Relaxed crystal structures

AlVO4 (Imma), no spin, relaxed in r2SCAN+U:
{"group": "Imma", "cell": {"a": 6.038, "b": 5.744, "c": 6.593}, "sites": [["Al", "4a", 0, 0, 0], ["V", "4e", 0, 0.25, 0.4551], ["O", "8h", 0, 0.0171, 0.299], ["O", "8i", 0.2008, 0.25, -0.0119]]}

LiNiPO4 (Pc), relaxed in r2SCAN+U:
{"group": "Pn", "cell": {"a": 5.95, "b": 5.631, "c": 4.848, "beta": 91.74}, "sites": [["Li", "2a", 0.5, 0.8621, 0.98], ["Ni", "2a", 0.2341, 0.3378, -0.027], ["P", "2a", 0.0069, 0.8254, -0.0047], ["O", "2a", 0.218, 0.6812, 0.9207], ["O", "2a", 0.7892, 0.7112, 0.8723], ["O", "2a", 0.0284, 0.0786, 0.8799], ["O", "2a", -0.0138, 0.8309, 0.3107]]}

LiNiAsO4 (Cmcm), relaxed in r2SCAN+U:
{"group": "Cmcm", "cell": {"a": 5.543, "b": 8.479, "c": 6.168}, "sites": [["Li", "4c", 0, 0.3358, 0.25], ["Ni", "4a", 0, 0, 0], ["As", "4c", 0, 0.6512, 0.25], ["O", "8f", 0, 0.2385, 0.526], ["O", "8g", 0.239, 0.5208, 0.25]]}

GaAsO4 (Imma), no spin, relaxed in r2SCAN+U:
{"group": "Imma", "cell": {"a": 5.613, "b": 6.444, "c": 6.895}, "sites": [["Ga", "4a", 0, 0, 0], ["As", "4e", 0, 0.25, 0.4022], ["O", "8h", 0, 0.028, 0.2756], ["O", "8i", 0.228, 0.25, -0.0186]]}

GaAsO4 (Cmcm), no spin, relaxed in r2SCAN+U:
{"group": "Cmcm", "cell": {"a": 5.404, "b": 7.934, "c": 6.239}, "sites": [["Ga", "4a", 0, 0, 0], ["As", "4c", 0, 0.6522, 0.25], ["O", "8f", 0, 0.2368, 0.524], ["O", "8g", 0.2553, 0.5219, 0.25]]}

LiNiPO4 (Imma), relaxed in r2SCAN+U:
{"group": "Imma", "cell": {"a": 5.509, "b": 5.731, "c": 7.842}, "sites": [["Li", "4d", 0.25, 0.25, 0.75], ["Ni", "4a", 0, 0, 0], ["P", "4e", 0, 0.25, 0.3712], ["O", "8h", 0, 0.0268, 0.2621], ["O", "8i", 0.2706, 0.25, 0.0097]]}

LiNiAsO4 (Imma), relaxed in r2SCAN:
{"group": "Imma", "cell": {"a": 5.68, "b": 5.849, "c": 8.087}, "sites": [["Li", "4d", 0.25, 0.25, 0.75], ["Ni", "4a", 0, 0, 0], ["As", "4e", 0, 0.25, 0.3689], ["O", "8h", 0, 0.0094, 0.2528], ["O", "8i", 0.2558, 0.25, 0.0044]]}
